Relaxed structures from a DFT study of Co on Al's site in InAl7N8 (Cm)

They can include metastable forms and reference structures, such as a clean host or a free molecule. Learned potentials proposed many of the starting structures, and made any amorphous part.

A periodic cell (Al27CoIn4N32, atomic moments summing to 3.6 μB), relaxed in r2SCAN:
64
Lattice="-5.0701 6.3149 5.4776 5.0701 6.3149 -5.4776 -5.1002 6.3149 -5.4806" pbc="T T T"
Al -0.032 11.018 -8.203
N -0.738 9.462 -7.439
Al -2.624 9.473 -7.307
Al -2.518 12.628 -7.301
N -0.6 12.567 -7.255
Al -2.655 15.792 -7.306
In -5.091 6.326 -5.471
N -2.981 6.317 -5.47
Al -5.115 9.495 -5.453
N -3.168 9.473 -5.451
In -0.01 9.48 -5.486
N 2.097 9.481 -5.472
N -2.98 12.631 -5.468
Al -0.037 6.315 -5.445
N 1.913 6.315 -5.449
Al -0.035 12.62 -5.425
Al -5.122 15.792 -5.439
N -3.173 15.788 -5.447
N -0.662 7.786 -4.471
Al -2.54 7.892 -4.528
Al 2.513 7.901 -4.521
N -5.782 8.034 -4.5
N -5.754 10.956 -4.474
Al -2.55 11.052 -4.521
N -0.676 11.155 -4.45
Al -2.549 14.209 -4.522
N -5.756 14.321 -4.469
N -5.758 17.262 -4.467
N -3.187 4.715 -2.717
Al -0.017 4.751 -2.731
N 1.897 4.754 -2.714
Co -5.1 7.906 -2.71
N -3.122 7.907 -2.71
Al -0.025 7.875 -2.724
N 1.892 7.873 -2.709
N -3.189 11.034 -2.709
Al -5.101 11.054 -2.736
Al -0.022 11.073 -2.714
Al -5.104 14.225 -2.726
N -3.189 14.226 -2.713
N -0.717 6.309 -1.965
N -5.845 9.523 -1.968
N -0.721 12.636 -1.95
Al -2.503 3.157 -1.825
N -0.582 3.161 -1.823
Al -2.603 6.303 -1.821
Al -2.493 9.477 -1.818
N -0.573 9.475 -1.809
Al -7.592 12.632 -1.827
N -5.67 12.637 -1.817
Al -2.609 12.633 -1.822
N -3.154 6.316 0.031
In 0.012 6.324 -0.016
In -5.078 9.462 -0.026
N -2.968 9.473 0.008
Al -2.534 4.738 0.957
N -5.74 7.784 1.011
Al -2.535 7.895 0.956
Al -7.616 11.051 0.952
Al -2.538 11.053 0.956
N -5.737 11.155 1.001
N -3.182 4.763 2.763
Al -5.09 7.879 2.756
N -3.176 7.877 2.765

A periodic cell (Al27CoIn4N32, charge +2), relaxed in r2SCAN:
64
Lattice="-5.0701 6.3149 5.4776 5.0701 6.3149 -5.4776 -5.1002 6.3149 -5.4806" pbc="T T T"
Al -0.004 11.001 -8.227
N -0.729 9.488 -7.418
Al -2.619 9.475 -7.297
Al -2.569 12.639 -7.302
N -0.577 12.689 -7.316
Al -2.688 15.769 -7.297
N -2.985 6.313 -5.461
In 0.013 9.471 -5.469
In -5.087 12.648 -5.488
N -2.965 12.631 -5.471
Al -0.036 6.315 -5.427
N 1.926 6.32 -5.43
Al -5.083 9.524 -5.438
N -3.164 9.478 -5.439
N 2.137 9.456 -5.442
Al -5.123 15.782 -5.435
N -3.159 15.785 -5.448
Al -2.553 7.895 -4.562
N -0.685 7.788 -4.455
Al 2.479 7.884 -4.484
N -5.745 10.953 -4.456
Al -2.532 11.058 -4.52
N -0.654 11.167 -4.463
Al -2.547 14.209 -4.506
N -5.746 14.321 -4.452
N -5.756 17.26 -4.464
N -5.73 8.011 -4.359
N -3.182 4.705 -2.702
Al -0.024 4.751 -2.712
N 1.898 4.76 -2.699
Co -5.11 7.914 -2.7
N -3.252 7.905 -2.708
Al -0.042 7.876 -2.715
N 1.868 7.872 -2.696
N -3.174 11.04 -2.705
Al -5.062 11.072 -2.747
Al -0.016 11.071 -2.712
Al -5.095 14.228 -2.711
N -3.185 14.226 -2.7
N -0.746 6.319 -1.958
N -5.779 9.407 -1.992
N -0.713 12.64 -1.936
Al -2.493 3.141 -1.808
N -0.571 3.152 -1.784
Al -2.622 6.269 -1.789
Al -2.5 9.516 -1.791
N -0.592 9.47 -1.811
Al -7.584 12.628 -1.818
N -5.661 12.613 -1.8
Al -2.603 12.643 -1.81
N -3.152 6.312 0.047
In -5.058 9.466 0.027
N -2.964 9.471 0.022
In -10.149 12.611 -0.001
Al -5.076 6.336 0.096
Al -2.523 4.734 0.975
N -5.737 7.795 1.033
Al -2.522 7.894 0.976
Al -7.616 11.048 0.96
Al -2.535 11.052 0.97
N -5.738 11.153 1.012
N -3.159 4.743 2.784
Al -5.073 7.882 2.776
N -3.162 7.875 2.781

A periodic cell (Al27CoIn4N32, charge +2, atomic moments summing to 1.8 μB), relaxed in r2SCAN:
64
Lattice="-5.0701 6.3149 5.4776 5.0701 6.3149 -5.4776 -5.1002 6.3149 -5.4806" pbc="T T T"
Al -0.014 10.989 -8.217
N -0.733 9.468 -7.426
Al -2.62 9.472 -7.311
Al -2.55 12.631 -7.312
N -0.549 12.628 -7.285
Al -2.687 15.777 -7.315
In -5.088 6.311 -5.471
N -2.993 6.315 -5.472
Al -5.088 9.536 -5.466
N -3.167 9.481 -5.452
In -0.001 9.476 -5.477
N 2.122 9.464 -5.459
N -2.965 12.63 -5.484
N -3.159 15.786 -5.464
Al -0.038 6.316 -5.445
N 1.924 6.326 -5.441
Al -5.123 15.787 -5.444
Al -2.558 7.895 -4.574
N -0.689 7.784 -4.462
Al 2.479 7.896 -4.503
N -5.75 10.964 -4.477
Al -2.534 11.056 -4.527
N -0.661 11.16 -4.454
Al -2.549 14.208 -4.519
N -5.749 14.321 -4.467
N -5.76 17.264 -4.466
N -5.738 8.069 -4.397
Al -5.072 11.086 -2.762
N -3.186 4.7 -2.72
Al -0.025 4.75 -2.733
N 1.898 4.761 -2.711
Co -5.123 7.897 -2.706
N -3.25 7.889 -2.71
Al -0.04 7.876 -2.724
N 1.878 7.87 -2.708
N -3.179 11.041 -2.716
Al -0.022 11.072 -2.711
Al -5.1 14.225 -2.722
N -3.189 14.224 -2.715
N -0.75 6.316 -1.975
N -5.795 9.452 -2.043
N -0.715 12.648 -1.936
Al -2.499 3.142 -1.823
N -0.578 3.16 -1.808
Al -2.628 6.259 -1.799
Al -2.505 9.515 -1.799
N -0.595 9.468 -1.817
Al -7.593 12.632 -1.831
N -5.669 12.62 -1.813
Al -2.606 12.645 -1.82
N -3.152 6.312 0.037
In 0.014 6.341 -0.029
In -5.073 9.455 -0.012
N -2.975 9.473 0.01
Al -5.082 6.315 0.085
Al -7.62 11.048 0.945
Al -2.532 4.737 0.962
N -5.739 7.789 1.015
Al -2.529 7.894 0.962
N -5.738 11.147 0.987
Al -2.541 11.053 0.958
N -3.169 4.747 2.77
Al -5.078 7.887 2.76
N -3.168 7.878 2.766

A periodic cell (Al27CoIn4N32, charge +2, atomic moments summing to 3.5 μB), relaxed in r2SCAN:
64
Lattice="-5.0701 6.3149 5.4776 5.0701 6.3149 -5.4776 -5.1002 6.3149 -5.4806" pbc="T T T"
Al -0.02 11 -8.212
N -0.734 9.469 -7.428
Al -2.621 9.47 -7.312
Al -2.557 12.625 -7.308
N -0.605 12.631 -7.295
Al -2.701 15.779 -7.312
N -2.988 6.321 -5.466
Al -5.09 9.531 -5.468
N -3.168 9.478 -5.45
In 0.001 9.478 -5.479
N 2.119 9.467 -5.459
N -2.978 12.63 -5.477
N -3.161 15.788 -5.457
Al -0.032 6.317 -5.448
N 1.926 6.319 -5.442
Al -0.022 12.63 -5.407
Al -5.119 15.786 -5.441
Al -2.534 7.902 -4.564
N -0.67 7.783 -4.469
Al 2.463 7.895 -4.503
N -5.754 10.951 -4.472
Al -2.541 11.059 -4.526
N -0.667 11.163 -4.457
Al -2.556 14.206 -4.519
N -5.753 14.321 -4.466
N -5.759 17.264 -4.464
N -5.758 8.046 -4.399
Al -5.072 11.079 -2.762
N -3.189 4.712 -2.715
Al -0.021 4.746 -2.729
N 1.892 4.751 -2.714
Co -5.097 7.91 -2.716
N -3.194 7.915 -2.715
Al -0.038 7.874 -2.724
N 1.876 7.869 -2.706
N -3.179 11.037 -2.712
Al -0.016 11.074 -2.716
Al -5.101 14.225 -2.723
N -3.19 14.226 -2.712
N -0.737 6.309 -1.973
N -5.815 9.446 -2.023
N -0.717 12.647 -1.939
Al -2.503 3.148 -1.822
N -0.58 3.154 -1.807
Al -2.612 6.279 -1.807
Al -2.48 9.512 -1.807
N -0.576 9.475 -1.813
Al -7.591 12.633 -1.83
N -5.668 12.615 -1.814
Al -2.609 12.645 -1.82
N -3.159 6.314 0.028
In 0.008 6.334 -0.02
In -5.066 9.452 -0.005
N -2.971 9.472 0.003
In -10.152 12.616 0
Al -2.535 4.74 0.958
N -5.744 7.788 1.013
Al -2.531 7.891 0.958
Al -7.624 11.049 0.952
N -5.739 11.149 0.989
Al -2.539 11.052 0.961
N -3.168 4.754 2.768
Al -5.079 7.885 2.758
N -3.17 7.876 2.764

A periodic cell (Al27CoIn4N32, charge +4), relaxed in r2SCAN:
64
Lattice="-5.0701 6.3149 5.4776 5.0701 6.3149 -5.4776 -5.1002 6.3149 -5.4806" pbc="T T T"
Al -0.02 10.995 -8.239
N -0.739 9.487 -7.423
Al -2.633 9.479 -7.309
Al -2.595 12.641 -7.319
N -0.584 12.707 -7.34
Al -2.712 15.767 -7.307
N -3.006 6.311 -5.471
Al -0.047 6.313 -5.452
Al -5.085 9.523 -5.468
N -3.178 9.48 -5.454
In -0.01 9.467 -5.481
N -2.975 12.632 -5.483
N -3.172 15.787 -5.461
N 1.91 6.32 -5.439
N 2.117 9.449 -5.447
Al -2.582 7.899 -4.585
N -0.714 7.779 -4.461
Al 2.448 7.874 -4.486
N -5.764 10.939 -4.46
Al -2.553 11.05 -4.526
N -0.671 11.169 -4.476
Al -2.571 14.218 -4.516
N -5.755 14.315 -4.463
N -5.779 17.249 -4.476
N -5.734 8.012 -4.351
N -3.201 4.703 -2.716
Al -0.038 4.748 -2.724
N 1.883 4.761 -2.707
Co -5.113 7.912 -2.712
N -3.296 7.912 -2.72
Al -0.06 7.878 -2.721
N 1.847 7.872 -2.704
N -3.187 11.044 -2.714
Al -5.072 11.075 -2.748
Al -0.033 11.07 -2.719
Al -5.112 14.226 -2.713
N -3.2 14.224 -2.712
N -0.764 6.316 -1.965
N -5.785 9.394 -2.009
N -0.727 12.644 -1.943
Al -2.514 3.138 -1.818
N -0.588 3.153 -1.795
Al -2.637 6.25 -1.792
Al -2.513 9.53 -1.795
N -0.613 9.468 -1.823
Al -7.607 12.624 -1.835
N -5.679 12.611 -1.811
Al -2.621 12.647 -1.817
N -3.162 6.308 0.036
In -0.003 6.325 -0.021
In -5.075 9.463 0.017
N -2.98 9.464 0.016
Al -0.025 9.463 0.017
In 0 12.601 -0.017
Al -5.08 6.338 0.08
Al -7.637 11.046 0.949
Al -2.551 4.728 0.976
N -5.751 7.791 1.028
Al -2.541 7.886 0.97
Al -2.564 11.058 0.966
N -5.756 11.153 0.997
N -3.18 4.739 2.775
Al -5.084 7.887 2.773
N -3.17 7.878 2.771

A periodic cell (Al27CoIn4N32, charge +4, atomic moments summing to 1.6 μB), relaxed in r2SCAN:
64
Lattice="-5.0701 6.3149 5.4776 5.0701 6.3149 -5.4776 -5.1002 6.3149 -5.4806" pbc="T T T"
Al -0.007 10.992 -8.241
N -0.727 9.487 -7.423
Al -2.622 9.482 -7.312
Al -2.586 12.643 -7.325
N -0.571 12.711 -7.341
Al -2.707 15.768 -7.31
N -2.991 6.317 -5.468
Al -5.07 9.533 -5.473
N -3.163 9.486 -5.454
In 0.007 9.474 -5.478
N -2.959 12.635 -5.488
N -3.16 15.793 -5.463
Al -0.031 6.314 -5.449
N 1.926 6.32 -5.446
N 2.138 9.445 -5.449
Al -2.563 7.906 -4.587
N -0.696 7.781 -4.46
Al 2.461 7.871 -4.491
N -5.756 10.94 -4.459
Al -2.534 11.056 -4.529
N -0.655 11.167 -4.479
Al -2.563 14.224 -4.52
N -5.741 14.317 -4.463
N -5.765 17.25 -4.479
N -5.718 8.019 -4.355
Al -5.058 11.082 -2.75
N -3.19 4.705 -2.716
Al -0.026 4.752 -2.726
N 1.895 4.763 -2.71
Co -5.103 7.914 -2.714
N -3.285 7.911 -2.722
Al -0.046 7.88 -2.719
N 1.862 7.874 -2.71
N -3.175 11.044 -2.719
Al -0.021 11.069 -2.725
Al -5.098 14.227 -2.714
N -3.187 14.225 -2.716
N -0.752 6.319 -1.965
N -5.777 9.395 -2.014
N -0.713 12.647 -1.949
Al -2.502 3.139 -1.822
N -0.577 3.156 -1.798
Al -2.622 6.249 -1.79
Al -2.5 9.533 -1.796
N -0.6 9.471 -1.825
Al -7.595 12.626 -1.836
N -5.667 12.614 -1.808
Al -2.608 12.648 -1.825
N -3.152 6.309 0.035
In 0.008 6.33 -0.022
In -5.063 9.475 0.016
N -2.968 9.464 0.014
Al -0.013 9.462 0.015
In 0.014 12.6 -0.024
Al -5.068 6.334 0.085
Al -2.544 4.729 0.973
N -5.742 7.793 1.02
Al -2.527 7.886 0.966
Al -7.622 11.049 0.95
Al -2.553 11.059 0.963
N -5.742 11.155 0.996
N -3.166 4.742 2.775
Al -5.072 7.892 2.767
N -3.157 7.88 2.767

A periodic cell (Al27CoIn4N32, charge -2, atomic moments summing to 2 μB), relaxed in r2SCAN:
64
Lattice="-5.0701 6.3149 5.4776 5.0701 6.3149 -5.4776 -5.1002 6.3149 -5.4806" pbc="T T T"
Al -0.035 11 -8.199
N -0.743 9.433 -7.452
Al -2.625 9.476 -7.314
Al -2.524 12.616 -7.292
Al -2.649 15.806 -7.311
N -0.673 12.403 -7.185
N -2.965 6.317 -5.476
Al -0.033 6.296 -5.46
N 1.913 6.318 -5.451
N -3.157 9.485 -5.464
In -0.022 9.504 -5.496
N 2.082 9.496 -5.472
N -3.005 12.642 -5.453
In -5.087 6.368 -5.418
Al -5.121 9.476 -5.427
Al -0.036 12.634 -5.447
Al -5.128 15.804 -5.441
N -3.19 15.789 -5.437
N -0.634 7.784 -4.504
Al -2.523 7.903 -4.519
Al 2.548 7.915 -4.511
N -5.792 8.051 -4.519
N -5.747 10.976 -4.493
Al -2.553 11.062 -4.518
Al -2.554 14.214 -4.519
N -5.758 14.326 -4.474
N -5.762 17.262 -4.467
N -0.681 11.164 -4.432
Al -0.023 4.738 -2.754
N -3.182 4.715 -2.725
N 1.883 4.744 -2.723
N -2.975 7.94 -2.733
Al -0.048 7.875 -2.737
N 1.874 7.873 -2.703
Al -5.111 11.049 -2.741
N -3.187 11.053 -2.708
Al -0.026 11.087 -2.704
Al -5.101 14.218 -2.734
N -3.187 14.235 -2.705
Co -5.09 7.761 -2.505
N -0.713 6.292 -1.983
N -5.916 9.635 -1.976
N -0.714 12.638 -1.929
Al -2.497 3.172 -1.816
N -0.582 3.168 -1.822
Al -2.63 6.353 -1.848
Al -2.49 9.47 -1.836
N -0.554 9.491 -1.805
Al -7.589 12.63 -1.83
Al -2.598 12.639 -1.813
N -5.669 12.657 -1.833
In -5.072 9.376 -0.14
N -3.142 6.316 0.037
In -0.003 6.333 -0.039
N -2.949 9.484 0.007
Al -2.538 7.903 0.946
Al -7.592 11.048 0.942
Al -2.526 4.744 0.958
N -5.757 7.776 1.041
N -5.715 11.119 0.976
Al -2.544 11.056 0.951
N -3.202 4.784 2.752
Al -5.098 7.882 2.768
N -3.18 7.88 2.761

A periodic cell (Al27CoIn4N32, charge -4), relaxed in r2SCAN:
64
Lattice="-5.0701 6.3149 5.4776 5.0701 6.3149 -5.4776 -5.1002 6.3149 -5.4806" pbc="T T T"
Al -0.026 11.114 -8.265
N -0.709 9.435 -7.5
Al -2.346 12.705 -7.44
Al -2.579 9.512 -7.334
Al -2.651 15.787 -7.322
N -0.576 12.255 -6.954
N 1.893 6.307 -5.457
Al -5.073 9.539 -5.487
N -3.123 9.514 -5.482
In -0.016 9.536 -5.532
N 2.084 9.483 -5.464
N -2.953 12.658 -5.493
Al -5.108 15.728 -5.467
N -3.17 15.769 -5.438
Al 0.005 12.581 -5.311
In -5.075 6.326 -5.22
N -5.8 8.175 -4.658
N -0.673 7.797 -4.549
Al -2.564 7.898 -4.521
N -5.73 10.998 -4.506
Al -2.526 11.085 -4.526
Al -2.527 14.197 -4.521
N -5.744 14.27 -4.49
N -5.797 17.093 -4.521
Al 2.597 7.856 -4.413
N -0.672 11.127 -4.334
Co -5.421 7.302 -2.927
Al -0.014 4.758 -2.778
Al -0.142 7.893 -2.763
Al -5.084 14.209 -2.751
N -3.147 4.675 -2.747
N 1.881 4.754 -2.73
N -3.001 7.941 -2.733
N 1.724 7.958 -2.697
Al -5.116 11.012 -2.744
N -3.191 11.059 -2.71
N -3.163 14.214 -2.705
Al -0.021 11.077 -2.623
N -0.757 6.286 -2.002
N -5.919 9.593 -1.967
Al -2.705 6.339 -1.87
N -5.658 12.643 -1.855
Al -2.492 3.162 -1.808
N -0.573 3.195 -1.847
Al -2.525 9.462 -1.837
N -0.603 9.481 -1.787
Al -7.58 12.627 -1.835
Al -2.568 12.631 -1.789
N -0.68 12.638 -1.846
In 0.059 6.325 -0.097
In -5.094 9.371 -0.131
N -2.993 9.462 0.004
N -8.004 12.617 -0.022
Al -5.111 12.62 0.002
N -3.125 6.318 0.063
Al -7.582 11.04 0.932
Al -2.511 4.727 0.955
Al -2.523 7.9 0.95
N -5.709 11.121 0.957
Al -2.531 11.06 0.96
N -5.723 7.773 1.081
N -3.194 4.784 2.756
Al -5.077 7.878 2.828
N -3.159 7.89 2.771

A periodic cell (Al27CoIn4N32, charge -3, atomic moments summing to 1.2 μB), relaxed in r2SCAN:
64
Lattice="-5.0701 6.3149 5.4776 5.0701 6.3149 -5.4776 -5.1002 6.3149 -5.4806" pbc="T T T"
Al -0.039 11.032 -8.216
N -0.742 9.437 -7.47
Al -2.624 9.487 -7.33
Al -2.559 12.612 -7.304
Al -2.655 15.803 -7.326
N -0.748 12.353 -7.188
N 1.91 6.32 -5.452
N -3.151 9.499 -5.48
In -0.026 9.538 -5.512
N 2.078 9.498 -5.471
N -3.04 12.652 -5.461
In -5.064 6.377 -5.354
Al -5.12 9.475 -5.42
N -3.2 15.784 -5.449
Al -2.501 7.916 -4.553
N -0.617 7.789 -4.541
Al 2.547 7.915 -4.507
N -5.806 8.06 -4.52
N -5.739 10.981 -4.502
Al -2.547 11.084 -4.529
Al -2.579 14.214 -4.509
N -5.755 14.325 -4.482
N -5.765 17.255 -4.477
N -0.675 11.207 -4.45
Al -0.047 4.728 -2.779
Al -0.075 7.877 -2.758
N -2.914 7.993 -2.78
N -3.179 4.702 -2.741
N 1.855 4.74 -2.738
N 1.848 7.871 -2.709
Al -5.112 11.044 -2.749
N -3.184 11.07 -2.715
Al -0.029 11.107 -2.715
Al -5.107 14.217 -2.738
N -3.201 14.235 -2.689
Co -4.958 7.704 -2.38
N -0.747 6.289 -2.019
N -5.935 9.632 -2.02
Al -2.704 6.388 -1.875
N -0.703 12.634 -1.889
Al -2.502 3.175 -1.816
N -0.588 3.171 -1.81
Al -2.481 9.494 -1.837
N -0.545 9.502 -1.82
Al -7.591 12.628 -1.84
Al -2.588 12.644 -1.806
N -5.673 12.653 -1.848
In -5.041 9.271 -0.194
In -0.039 6.333 -0.075
N -3.111 6.305 0.05
Al -5.097 6.412 -0.029
N -2.908 9.502 0.009
Al -0.036 9.492 0.028
N -8.014 12.629 -0.007
Al -5.102 12.594 0.001
Al -2.538 7.907 0.936
Al -7.578 11.032 0.927
N -5.702 11.08 0.936
Al -2.544 11.063 0.95
Al -2.519 4.741 0.959
N -5.809 7.772 1.107
N -3.209 4.786 2.745
Al -5.106 7.879 2.793
N -3.182 7.883 2.758

A periodic cell (Al27CoIn4N32, charge -1, atomic moments summing to 2.8 μB), relaxed in r2SCAN:
64
Lattice="-5.0701 6.3149 5.4776 5.0701 6.3149 -5.4776 -5.1002 6.3149 -5.4806" pbc="T T T"
Al -0.042 11.025 -8.191
N -0.743 9.451 -7.445
Al -2.627 9.472 -7.308
Al -2.505 12.625 -7.297
Al -2.637 15.795 -7.303
N -0.628 12.512 -7.224
In -5.093 6.339 -5.466
N -2.976 6.317 -5.472
N 1.908 6.31 -5.453
N -3.167 9.476 -5.454
In -0.017 9.486 -5.492
N 2.087 9.489 -5.475
N -2.989 12.634 -5.459
Al -0.037 6.31 -5.448
Al -5.124 9.481 -5.45
Al -0.045 12.613 -5.438
Al -5.124 15.794 -5.435
N -3.181 15.789 -5.439
N -0.647 7.785 -4.481
Al -2.532 7.896 -4.516
Al 2.53 7.903 -4.524
N -5.796 8.028 -4.549
N -5.754 10.957 -4.476
Al -2.553 11.053 -4.518
Al -2.548 14.21 -4.523
N -5.76 14.321 -4.469
N -5.758 17.26 -4.464
N -0.679 11.152 -4.441
N -3.189 4.719 -2.718
N 1.893 4.749 -2.717
Al -0.016 4.752 -2.732
Co -5.079 7.902 -2.706
N -3.041 7.915 -2.714
Al -0.029 7.873 -2.725
N 1.89 7.874 -2.709
Al -5.112 11.042 -2.726
N -3.192 11.035 -2.709
Al -0.022 11.074 -2.71
Al -5.105 14.223 -2.728
N -3.188 14.228 -2.712
N -0.707 6.302 -1.961
N -0.723 12.631 -1.954
N -5.862 9.565 -1.937
Al -2.505 3.164 -1.824
N -0.587 3.164 -1.831
Al -2.604 6.323 -1.831
Al -2.489 9.468 -1.828
N -0.562 9.481 -1.803
Al -7.592 12.629 -1.827
N -5.671 12.646 -1.822
Al -2.609 12.63 -1.823
N -3.156 6.317 0.03
In 0.009 6.323 -0.015
In -5.081 9.462 -0.039
N -2.965 9.474 0.008
Al -2.533 4.741 0.956
N -5.74 7.782 1.013
Al -2.54 7.895 0.952
Al -7.613 11.054 0.953
Al -2.539 11.052 0.955
N -5.736 11.156 1.008
N -3.188 4.766 2.76
Al -5.096 7.876 2.757
N -3.18 7.876 2.764

A periodic cell (Al27CoIn4N32, charge +1, atomic moments summing to 0.9 μB), relaxed in r2SCAN:
64
Lattice="-5.0701 6.3149 5.4776 5.0701 6.3149 -5.4776 -5.1002 6.3149 -5.4806" pbc="T T T"
Al -0.019 11 -8.216
N -0.737 9.465 -7.436
Al -2.625 9.474 -7.314
Al -2.534 12.628 -7.312
N -0.568 12.604 -7.281
Al -2.664 15.78 -7.323
In -5.092 6.329 -5.469
N -2.989 6.317 -5.476
Al -5.102 9.53 -5.457
N -3.17 9.483 -5.456
In -0.004 9.479 -5.485
N 2.115 9.471 -5.467
N -2.972 12.634 -5.484
N -3.161 15.789 -5.469
Al -0.038 6.319 -5.448
N 1.924 6.329 -5.446
Al -0.018 12.627 -5.414
Al -5.125 15.792 -5.449
Al -2.559 7.899 -4.56
N -0.685 7.789 -4.471
Al 2.504 7.905 -4.508
N -5.749 10.978 -4.49
Al -2.54 11.06 -4.532
N -0.666 11.161 -4.458
Al -2.546 14.21 -4.528
N -5.753 14.328 -4.474
N -5.757 17.265 -4.472
N -5.742 8.06 -4.425
Al -5.085 11.074 -2.768
N -3.186 4.701 -2.725
Al -0.028 4.754 -2.735
N 1.894 4.759 -2.718
Co -5.134 7.897 -2.706
N -3.232 7.898 -2.718
Al -0.035 7.875 -2.732
N 1.881 7.87 -2.713
N -3.184 11.044 -2.721
Al -0.022 11.073 -2.717
Al -5.103 14.225 -2.731
N -3.189 14.226 -2.722
N -0.752 6.32 -1.984
N -5.799 9.471 -2.03
N -0.716 12.643 -1.944
Al -2.502 3.148 -1.828
N -0.58 3.159 -1.814
Al -2.638 6.284 -1.82
Al -2.51 9.502 -1.818
N -0.594 9.469 -1.823
Al -7.594 12.631 -1.833
N -5.67 12.625 -1.819
Al -2.606 12.643 -1.825
N -3.154 6.315 0.029
In 0.012 6.343 -0.039
In -5.076 9.459 -0.029
N -2.973 9.475 0.001
Al -7.618 11.051 0.942
Al -2.528 4.744 0.951
N -5.736 7.789 1.009
Al -2.532 7.896 0.954
Al -2.539 11.053 0.952
N -5.736 11.152 0.987
N -3.171 4.75 2.762
Al -5.082 7.884 2.754
N -3.171 7.877 2.761

A periodic cell (Al27CoIn4N32, charge +1, atomic moments summing to 2.7 μB), relaxed in r2SCAN:
64
Lattice="-5.0701 6.3149 5.4776 5.0701 6.3149 -5.4776 -5.1002 6.3149 -5.4806" pbc="T T T"
Al -0.024 11.011 -8.202
N -0.734 9.464 -7.433
Al -2.62 9.47 -7.308
Al -2.529 12.624 -7.302
N -0.593 12.6 -7.272
Al -2.695 15.781 -7.315
In -5.086 6.326 -5.456
N -2.986 6.319 -5.467
Al -5.096 9.527 -5.458
In -0.006 9.483 -5.481
N 2.107 9.474 -5.464
N -2.977 12.631 -5.472
N -3.164 15.786 -5.454
Al -0.031 6.313 -5.447
N 1.923 6.319 -5.443
N -3.165 9.474 -5.449
Al -0.026 12.623 -5.418
Al -5.122 15.791 -5.439
N -0.664 7.781 -4.474
Al -2.537 7.895 -4.537
Al 2.475 7.901 -4.505
N -5.754 10.965 -4.48
Al -2.544 11.056 -4.522
Al -2.549 14.206 -4.52
N -5.753 14.323 -4.468
N -5.756 17.266 -4.463
N -5.78 8.067 -4.424
N -0.671 11.162 -4.447
Al -5.081 11.073 -2.763
N -3.185 4.709 -2.719
Al -0.017 4.745 -2.732
N 1.897 4.751 -2.714
Co -5.113 7.922 -2.717
N -3.159 7.904 -2.711
Al -0.039 7.87 -2.725
N 1.876 7.866 -2.704
N -3.182 11.036 -2.708
Al -0.021 11.075 -2.709
Al -5.102 14.224 -2.725
N -3.188 14.224 -2.712
N -0.73 6.302 -1.975
N -5.842 9.476 -2.031
N -0.715 12.647 -1.929
Al -2.503 3.151 -1.822
N -0.58 3.155 -1.81
Al -2.612 6.292 -1.818
Al -2.49 9.484 -1.818
N -0.575 9.473 -1.81
Al -7.593 12.631 -1.828
N -5.669 12.619 -1.815
Al -2.607 12.639 -1.818
N -3.155 6.315 0.029
In 0.012 6.335 -0.027
In -5.073 9.447 -0.03
N -2.971 9.472 0.003
Al -7.618 11.048 0.95
Al -2.534 4.742 0.956
N -5.738 7.785 1.014
Al -2.532 7.893 0.956
Al -2.537 11.049 0.957
N -5.734 11.141 0.985
N -3.177 4.758 2.765
Al -5.08 7.883 2.76
N -3.17 7.875 2.764

A periodic cell (Al27CoIn4N32, charge +1, atomic moments summing to 4.4 μB), relaxed in r2SCAN:
64
Lattice="-5.0701 6.3149 5.4776 5.0701 6.3149 -5.4776 -5.1002 6.3149 -5.4806" pbc="T T T"
Al -0.027 11.011 -8.213
N -0.737 9.471 -7.435
Al -2.625 9.473 -7.311
Al -2.547 12.63 -7.305
N -0.607 12.61 -7.283
Al -2.666 15.786 -7.302
N -2.983 6.318 -5.47
Al -5.105 9.502 -5.459
N -3.17 9.475 -5.452
In -0.001 9.475 -5.486
N 2.114 9.47 -5.465
N -2.979 12.631 -5.473
N -3.17 15.79 -5.45
Al -0.037 6.316 -5.442
N 1.918 6.318 -5.448
Al -0.03 12.631 -5.414
Al -5.124 15.785 -5.441
Al -2.539 7.898 -4.555
N -0.67 7.787 -4.467
Al 2.498 7.893 -4.514
N -5.759 8.014 -4.463
N -5.755 10.943 -4.467
Al -2.545 11.055 -4.526
N -0.669 11.158 -4.462
Al -2.553 14.209 -4.521
N -5.754 14.318 -4.467
N -5.76 17.26 -4.468
N -3.19 4.717 -2.714
Al -0.021 4.755 -2.726
N 1.895 4.756 -2.715
Co -5.093 7.904 -2.717
N -3.171 7.918 -2.717
Al -0.029 7.877 -2.723
N 1.887 7.876 -2.709
N -3.186 11.037 -2.713
Al -5.089 11.061 -2.739
Al -0.019 11.072 -2.721
Al -5.103 14.226 -2.724
N -3.19 14.229 -2.713
N -0.729 6.316 -1.963
N -5.817 9.483 -1.968
N -0.721 12.638 -1.955
Al -2.503 3.153 -1.825
N -0.581 3.16 -1.814
Al -2.607 6.289 -1.811
Al -2.49 9.504 -1.811
N -0.58 9.475 -1.814
Al -7.589 12.634 -1.83
N -5.668 12.628 -1.814
Al -2.61 12.639 -1.825
N -3.158 6.316 0.029
In 0.009 6.321 -0.01
In -5.069 9.467 0.007
N -2.967 9.473 0.006
In -10.154 12.613 -0.016
Al -2.534 4.736 0.959
N -5.744 7.787 1.013
Al -2.532 7.895 0.958
Al -7.618 11.052 0.952
Al -2.539 11.054 0.956
N -5.74 11.159 1.004
N -3.172 4.755 2.767
Al -5.086 7.881 2.757
N -3.174 7.877 2.764
